Relaxed point defects in In2Te2S (Imm2)

Each is one defect in a periodic cell, named by the atoms that it adds and removes. Nearby atoms may have rearranged, and its site needn't be the most stable one. Unless it was free, the lattice is the bulk crystal's, which may come from another functional.

In in place of one S atom (In21S9Te20, charge +1), relaxed in r2SCAN+rVV10:
50
Lattice="4.3617 0 -11.7772 6.5426 6.3651 8.8329 10.9043 -6.3651 2.9443" pbc="T T T"
In 5.663 0.038 -10.156
Te 10.87 -1.869 -7.722
Te 6.458 -1.897 -7.644
Te 6.486 1.964 -7.646
In 8.752 -1.911 -5.87
In 13.054 -1.899 -5.883
In 8.79 1.944 -5.86
Te 13.094 -4.497 -4.792
Te 8.826 4.47 -4.614
S 8.639 0.011 -4.421
S 13.03 0.025 -4.424
S 4.362 0.082 -4.336
In 10.863 -4.531 -2.971
In 15.171 -4.385 -2.877
In 10.984 4.231 -2.69
Te 10.847 -1.946 -1.878
Te 15.308 -1.789 -1.856
Te 6.555 -1.853 -1.77
Te 10.879 1.578 -1.789
Te 6.552 1.845 -1.778
Te 15.255 1.88 -1.777
In 4.253 -2.02 -0.161
In 4.253 2 -0.176
In 13.078 -1.861 -0.097
In 17.448 -1.94 0.017
In 13.036 1.885 0.007
In 17.47 1.905 0.017
In 8.754 -1.998 0.058
In 8.752 1.86 0.056
Te 13.005 -4.435 0.972
Te 8.716 4.479 1.093
Te 8.862 -4.525 1.291
S 3.897 -0.004 1.298
S 8.635 -0.066 1.518
S 13.107 -0.032 1.478
S 17.525 -0.018 1.49
In 6.476 4.391 2.872
In 10.79 4.536 3.037
In 11.066 -4.194 3.119
Te 15.181 -1.865 4.038
Te 6.483 1.806 3.976
Te 10.931 1.934 4.028
Te 15.225 1.856 4.031
Te 10.857 -1.575 4.097
In 8.697 1.862 5.786
In 13.018 -1.818 5.894
In 13.085 1.946 5.905
Te 8.594 4.405 6.936
S 17.483 -0.09 7.314
S 13.208 0.055 7.409

In in place of one S atom (In21S9Te20, charge +3), relaxed in r2SCAN+rVV10:
50
Lattice="4.3617 0 -11.7772 6.5426 6.3651 8.8329 10.9043 -6.3651 2.9443" pbc="T T T"
Te 6.557 1.859 -7.761
Te 6.57 -1.872 -7.729
Te 10.925 -1.831 -7.742
In 8.798 1.868 -5.978
In 8.772 -1.909 -5.887
In 13.097 -1.795 -5.937
Te 8.738 4.465 -4.826
Te 13.194 -4.376 -4.716
S 8.758 0.016 -4.436
S 13.068 0.037 -4.369
S 4.367 -0.031 -4.347
In 10.848 -4.44 -2.974
In 15.429 -4.482 -2.857
In 10.846 4.316 -2.938
Te 10.962 -1.818 -1.875
Te 6.546 -1.854 -1.82
Te 15.243 -1.89 -1.788
Te 6.55 1.826 -1.788
Te 10.941 1.78 -1.78
Te 15.276 1.813 -1.83
In 17.467 -2.027 -0.075
In 8.766 -1.919 -0.056
In 17.485 2.003 -0.109
In 8.74 1.82 0.001
In 13.054 -1.956 0.054
In 4.406 -1.931 0.053
In 4.393 1.909 0.076
In 13.14 1.879 0.054
Te 8.771 -4.541 1.052
Te 13.071 -4.543 1.224
Te 8.815 4.397 1.21
S 17.748 -0.004 1.389
S 8.782 -0.067 1.5
S 4.322 -0.019 1.535
S 13.18 -0.038 1.522
In 20.293 -0.026 1.928
In 10.852 -4.271 2.936
In 11.073 4.42 3.03
In 6.452 4.514 2.981
Te 15.273 -1.833 4.043
Te 6.63 1.898 4.001
Te 15.262 1.862 4.032
Te 10.944 -1.732 4.081
Te 10.899 1.845 4.159
In 13.129 -1.88 5.928
In 13.117 1.919 5.936
In 8.696 1.98 5.96
Te 8.696 4.561 7.12
S 13.206 0.012 7.423
S 17.658 0.057 7.354

In in place of one S atom (In21S9Te20, charge -1), relaxed in r2SCAN+rVV10:
50
Lattice="4.3617 0 -11.7772 6.5426 6.3651 8.8329 10.9043 -6.3651 2.9443" pbc="T T T"
In 4.356 -0.018 -9.27
Te 6.557 -1.938 -7.673
Te 10.922 -1.894 -7.738
Te 6.555 1.982 -7.713
In 8.786 -1.972 -5.898
In 13.137 -1.863 -5.939
In 8.761 1.898 -5.882
Te 8.768 4.438 -4.793
Te 13.039 -4.409 -4.718
S 8.637 -0.046 -4.446
S 13.062 0.024 -4.433
S 4.341 0.096 -4.426
In 15.271 -4.355 -2.954
In 10.838 -4.527 -2.866
In 10.907 4.557 -2.759
Te 10.882 -1.924 -1.86
Te 10.918 1.704 -1.897
Te 6.514 -1.813 -1.847
Te 15.277 -1.785 -1.838
Te 6.549 1.887 -1.819
Te 15.286 1.894 -1.819
In 4.294 -1.923 -0.075
In 17.497 -1.925 -0.065
In 4.302 1.926 -0.084
In 8.801 1.879 -0.071
In 13.035 1.867 -0.068
In 17.529 1.908 -0.071
In 8.707 -1.939 -0.023
In 13.074 -1.935 -0.033
Te 8.83 -4.457 1.135
Te 13.033 -4.475 1.076
Te 8.687 4.416 1.18
S 4.093 0.005 1.391
S 8.685 -0.009 1.439
S 13.172 -0.021 1.443
S 17.732 -0.009 1.411
In 6.458 4.338 2.946
In 10.9 4.497 3.001
In 10.968 -4.514 3.198
Te 15.243 -1.873 4.03
Te 10.902 -1.675 4.019
Te 6.527 1.753 4.04
Te 10.932 1.889 4.019
Te 15.278 1.821 4.065
In 13.036 -1.809 5.84
In 8.735 1.925 5.847
In 13.076 1.97 5.877
Te 8.682 4.457 6.955
S 17.538 -0.12 7.365
S 13.215 0.064 7.355

In in place of one S atom (In21S9Te20, charge +2, atomic moments summing to 0.6 μB), relaxed in r2SCAN+rVV10:
50
Lattice="4.3617 0 -11.7772 6.5426 6.3651 8.8329 10.9043 -6.3651 2.9443" pbc="T T T"
Te 6.532 1.868 -7.791
Te 6.554 -1.883 -7.725
Te 10.944 -1.852 -7.738
In 8.772 1.859 -6.001
In 8.777 -1.927 -5.911
In 13.136 -1.802 -5.939
Te 8.758 4.433 -4.847
Te 13.183 -4.39 -4.732
S 8.72 0.001 -4.462
S 13.059 0.031 -4.371
S 4.357 0.045 -4.34
In 10.854 -4.478 -2.963
In 15.404 -4.433 -2.885
In 10.782 4.274 -2.814
Te 10.96 -1.874 -1.874
Te 15.241 -1.861 -1.77
Te 6.529 -1.845 -1.832
Te 10.942 1.675 -1.785
Te 15.279 1.833 -1.822
Te 6.569 1.852 -1.771
In 17.497 -2.021 -0.098
In 8.75 -1.911 -0.063
In 17.527 1.999 -0.149
In 4.38 -1.92 0.038
In 8.774 1.842 0.016
In 13.12 1.868 0.044
In 13.047 -1.984 0.07
In 4.379 1.913 0.054
Te 8.811 -4.499 1.037
Te 8.825 4.423 1.212
Te 13.018 -4.532 1.28
S 17.817 0.002 1.358
S 8.774 -0.063 1.497
S 4.355 -0.009 1.525
S 13.2 -0.047 1.517
In 20.383 -0.024 1.815
In 6.479 4.474 2.971
In 10.816 -4.294 3.092
In 11.053 4.483 3.056
Te 15.286 -1.841 4.049
Te 6.63 1.87 4.01
Te 15.265 1.855 4.038
Te 10.946 -1.654 4.055
Te 10.893 1.914 4.158
In 13.101 -1.866 5.897
In 13.112 1.922 5.938
In 8.693 1.988 5.975
Te 8.625 4.537 7.18
S 13.229 0.009 7.414
S 17.671 0.014 7.352

In in place of one Te atom (In21S10Te19, charge +1), loosely relaxed in r2SCAN+rVV10:
50
Lattice="4.3617 0 -11.7772 6.5426 6.3651 8.8329 10.9043 -6.3651 2.9443" pbc="T T T"
Te 6.626 -1.885 -7.578
Te 6.527 1.801 -7.577
S 15.393 -5.818 -7.5
Te 11.341 -1.905 -7.479
In 8.982 -1.928 -5.83
In 8.69 1.913 -5.773
In 13.796 -1.934 -5.648
Te 13.192 -4.581 -4.714
Te 8.734 4.519 -4.68
S 4.226 -0.267 -4.299
S 8.742 -0.036 -4.332
S 13.011 -0.04 -4.258
In 10.96 -4.48 -3.015
In 10.907 4.812 -2.853
In 15.285 -4.692 -2.809
Te 6.444 -1.893 -1.967
Te 15.373 -1.985 -1.899
Te 10.896 -1.84 -1.938
Te 10.905 2.127 -1.809
Te 15.34 1.829 -1.717
Te 6.459 1.876 -1.731
In 8.643 -2.052 -0.245
In 13.145 -2.016 -0.236
In 4.362 -1.988 -0.008
In 8.709 1.958 -0.032
In 13.093 2.004 -0.024
In 17.456 -1.909 0.062
In 4.235 1.91 0.098
In 17.56 1.978 0.087
Te 8.686 -4.54 1.023
Te 13.139 -4.533 0.991
Te 8.603 4.431 1.241
S 8.722 -0.134 1.349
S 13.049 -0.101 1.356
S 4.464 -0.08 1.471
S 17.419 0.012 1.515
In 10.902 -0.966 2.604
In 10.916 -3.973 2.652
In 10.882 4.273 2.934
In 6.269 4.437 3.021
Te 15.302 1.806 4.009
Te 6.466 1.839 4.12
Te 10.84 1.649 4.216
Te 14.831 -1.964 4.288
In 13.196 1.825 5.912
In 8.544 1.843 6.042
In 12.405 -1.939 6.147
Te 8.69 4.478 7.053
S 13.254 -0.021 7.439
S 17.426 0.022 7.369

In in place of one Te atom (In21S10Te19, charge +3), loosely relaxed in r2SCAN+rVV10:
50
Lattice="4.3617 0 -11.7772 6.5426 6.3651 8.8329 10.9043 -6.3651 2.9443" pbc="T T T"
Te 6.477 -1.842 -7.691
Te 10.9 -1.894 -7.636
Te 6.632 1.84 -7.618
S 15.331 -5.865 -7.446
In 8.621 -2.011 -5.877
In 8.791 1.797 -5.737
In 12.387 -1.872 -5.276
Te 13.084 -4.531 -4.769
Te 8.729 4.428 -4.716
S 4.207 -0.123 -4.397
S 9.026 -0.17 -4.35
S 13.473 0.012 -4.338
In 10.884 -4.606 -2.955
In 15.275 -4.537 -2.898
In 10.931 4.828 -2.894
Te 6.435 -1.848 -1.969
Te 10.9 -1.973 -1.891
Te 15.36 -1.905 -1.902
Te 10.902 2.105 -1.907
Te 6.492 1.811 -1.776
Te 15.284 1.861 -1.729
In 8.596 -2.046 -0.216
In 13.174 -2.04 -0.194
In 8.749 1.931 -0.092
In 13.021 1.983 -0.063
In 4.351 -1.956 -0.006
In 17.442 -1.972 0.039
In 4.314 1.855 0.086
In 17.497 1.874 0.068
Te 8.697 -4.517 1.084
Te 13.117 -4.513 1.093
Te 8.734 4.48 1.091
S 8.758 -0.12 1.355
S 13.013 -0.091 1.357
S 4.457 -0.085 1.519
S 17.435 -0.062 1.516
In 10.906 -0.922 2.677
In 10.903 -3.951 2.774
In 10.863 4.333 2.933
In 6.645 4.342 2.965
Te 15.246 1.745 4.009
Te 6.552 1.767 4.107
Te 15.24 -1.916 4.173
Te 10.84 1.749 4.186
In 13.162 1.89 5.879
In 8.587 1.913 6.029
In 13.825 -1.86 6.583
Te 8.713 4.543 7.012
S 17.224 -0.123 7.376
S 12.851 0.105 7.484

In in place of one Te atom (In21S10Te19, charge -1), relaxed in r2SCAN+rVV10:
50
Lattice="4.3617 0 -11.7772 6.5426 6.3651 8.8329 10.9043 -6.3651 2.9443" pbc="T T T"
S 4.38 0.223 -10.42
Te 10.803 -1.916 -7.758
Te 6.528 2.038 -7.844
In 13.197 -1.676 -6.1
In 8.644 1.917 -5.972
In 8.698 -1.928 -5.931
Te 13.102 -4.369 -4.886
Te 8.721 4.439 -4.701
S 4.437 0.036 -4.477
S 8.63 0.004 -4.484
S 12.803 0 -4.343
In 15.277 -4.451 -3.079
In 10.974 -4.418 -3.041
In 10.861 4.524 -2.822
Te 10.893 -1.879 -1.799
Te 15.312 -1.903 -1.806
Te 15.215 1.784 -1.777
Te 6.495 -1.81 -1.727
Te 6.614 1.805 -1.692
Te 10.87 1.884 -1.75
In 8.728 -2.035 0.033
In 13.122 -2.025 -0.02
In 4.334 1.911 0.036
In 17.486 1.875 -0.023
In 4.328 -1.96 0.133
In 17.456 -1.992 0.072
In 13.046 1.811 0.085
In 8.782 1.82 0.182
Te 8.652 -4.654 0.978
Te 13.211 -4.623 1.001
Te 13.026 4.438 1.101
Te 8.765 4.461 1.153
S 4.409 0.006 1.536
S 17.441 -0.025 1.48
S 8.938 -0.188 1.629
S 12.936 -0.162 1.552
In 10.913 -4.253 2.702
In 10.919 4.426 2.973
In 6.548 4.471 2.951
In 10.871 -1.656 3.745
Te 15.369 -1.865 4.034
Te 6.571 1.902 4.102
Te 15.222 1.889 4.102
Te 10.898 1.871 4.25
In 12.949 -1.65 5.63
In 8.653 1.94 6.041
In 13.136 1.965 6.034
Te 8.701 4.513 7.128
S 17.554 0.059 7.319
S 13.255 0.002 7.412

In in place of one Te atom (In21S10Te19, charge -3), loosely relaxed in r2SCAN+rVV10:
50
Lattice="4.3617 0 -11.7772 6.5426 6.3651 8.8329 10.9043 -6.3651 2.9443" pbc="T T T"
S 4.364 -0.193 -10.226
Te 6.553 -1.904 -7.746
Te 6.545 1.957 -7.725
Te 10.971 -1.956 -7.606
In 13.67 -1.66 -6.078
In 8.767 -2.001 -5.926
In 8.657 1.833 -5.907
Te 13.098 -4.352 -4.794
Te 8.718 4.439 -4.789
S 8.637 -0.091 -4.425
S 4.37 -0.022 -4.436
S 12.884 0.074 -4.346
In 10.997 -4.555 -2.959
In 15.269 -4.497 -3.024
In 10.879 4.387 -2.939
Te 10.891 1.734 -1.899
Te 15.282 1.844 -1.867
Te 10.897 -1.975 -1.79
Te 6.572 -1.854 -1.772
Te 15.23 -1.905 -1.831
Te 6.519 1.865 -1.842
In 8.743 1.947 -0.062
In 13.074 1.903 -0.082
In 13.098 -2.052 0.017
In 4.358 -1.916 0.031
In 17.433 -1.929 -0.035
In 4.322 1.95 0.004
In 17.493 1.935 -0.031
In 8.735 -2.046 0.064
Te 8.687 4.508 1.106
Te 8.831 -4.554 1.238
Te 12.975 -4.509 1.284
S 8.774 -0.004 1.435
S 13.057 -0.032 1.424
S 17.361 -0.014 1.427
S 4.506 0.013 1.47
In 6.479 4.38 2.924
In 10.899 4.472 2.868
In 10.909 -1.13 3.16
In 10.86 -4.133 3.628
Te 6.57 1.833 4.125
Te 15.263 1.814 4.121
Te 15.199 -1.928 4.165
Te 10.936 1.969 4.212
In 12.493 -1.749 5.657
In 13.181 1.893 6.038
In 8.688 1.97 6.004
Te 8.722 4.576 7.035
S 17.516 -0.092 7.38
S 13.197 -0.037 7.421

In in place of one Te atom (In21S10Te19, charge +2, atomic moments summing to 0.6 μB), relaxed in r2SCAN+rVV10:
50
Lattice="4.3617 0 -11.7772 6.5426 6.3651 8.8329 10.9043 -6.3651 2.9443" pbc="T T T"
Te 6.584 -1.869 -7.592
Te 11.192 -1.886 -7.574
Te 6.531 1.768 -7.608
S 15.373 -5.864 -7.465
In 8.887 -1.92 -5.832
In 8.7 1.924 -5.768
In 13.453 -1.995 -5.725
Te 13.21 -4.637 -4.762
Te 8.719 4.524 -4.686
S 4.211 -0.199 -4.301
S 8.79 -0.024 -4.331
S 13.251 -0.037 -4.298
In 10.964 -4.47 -3.04
In 10.895 4.79 -2.858
In 15.292 -4.628 -2.809
Te 10.917 -1.84 -1.952
Te 15.369 -1.954 -1.874
Te 6.446 -1.882 -1.942
Te 10.901 2.108 -1.812
Te 6.476 1.849 -1.733
Te 15.299 1.816 -1.699
In 8.667 -2.051 -0.25
In 13.135 -2.031 -0.211
In 4.357 -1.999 0.014
In 8.72 1.938 -0.022
In 13.06 1.993 0.005
In 17.456 -1.93 0.082
In 4.266 1.871 0.092
In 17.528 1.932 0.076
Te 8.688 -4.527 1.045
Te 13.109 -4.527 1.048
Te 8.625 4.426 1.232
S 8.74 -0.151 1.37
S 13.018 -0.119 1.391
S 4.457 -0.091 1.498
S 17.439 -0.006 1.536
In 10.899 -3.99 2.725
In 10.891 -0.939 2.674
In 10.874 4.318 2.955
In 6.351 4.441 3.027
Te 15.295 1.811 3.993
Te 6.471 1.84 4.118
Te 14.974 -1.939 4.203
Te 10.838 1.705 4.212
In 13.196 1.861 5.889
In 8.543 1.859 6.032
In 12.751 -1.966 6.107
Te 8.691 4.473 7.063
S 13.132 0.02 7.448
S 17.399 0.047 7.356

In in place of one Te atom (In21S10Te19, charge -2, atomic moments summing to 0.6 μB), loosely relaxed in r2SCAN+rVV10:
50
Lattice="4.3617 0 -11.7772 6.5426 6.3651 8.8329 10.9043 -6.3651 2.9443" pbc="T T T"
S 4.398 -0.199 -10.228
Te 6.471 1.988 -7.759
Te 6.595 -1.882 -7.746
Te 11.148 -1.953 -7.57
In 8.645 1.883 -5.979
In 8.858 -1.95 -5.948
In 13.755 -1.872 -5.897
Te 8.703 4.444 -4.78
Te 13.096 -4.501 -4.713
S 8.612 -0.027 -4.481
S 4.372 -0.125 -4.388
S 12.916 0.033 -4.397
In 10.88 4.384 -2.954
In 15.283 -4.582 -2.944
In 10.945 -4.549 -2.928
Te 10.883 1.728 -1.912
Te 15.287 1.862 -1.877
Te 10.885 -1.954 -1.823
Te 15.26 -1.962 -1.836
Te 6.583 -1.798 -1.802
Te 6.464 1.892 -1.763
In 13.068 1.951 -0.127
In 8.726 -2.066 0.035
In 13.1 -2.073 -0.043
In 4.348 -1.908 -0.024
In 17.444 -1.924 -0.001
In 8.744 1.908 -0.038
In 17.484 1.954 -0.041
In 4.251 1.968 0.07
Te 8.678 4.479 1.1
Te 8.794 -4.583 1.185
S 13.196 -0.02 1.344
Te 12.843 -4.412 1.427
S 17.379 0.013 1.431
S 8.885 -0.063 1.459
S 4.497 -0.016 1.468
In 10.915 4.424 2.845
In 6.452 4.413 2.918
In 11.148 -1.073 2.96
In 10.541 -4.161 3.668
Te 6.553 1.841 4.066
Te 15.289 1.846 4.067
Te 15.08 -1.902 4.243
Te 10.934 1.908 4.187
In 12.425 -1.65 5.855
In 8.662 1.946 5.961
In 13.199 1.971 5.97
Te 8.703 4.563 6.995
S 17.497 -0.085 7.4
S 13.256 0.096 7.446
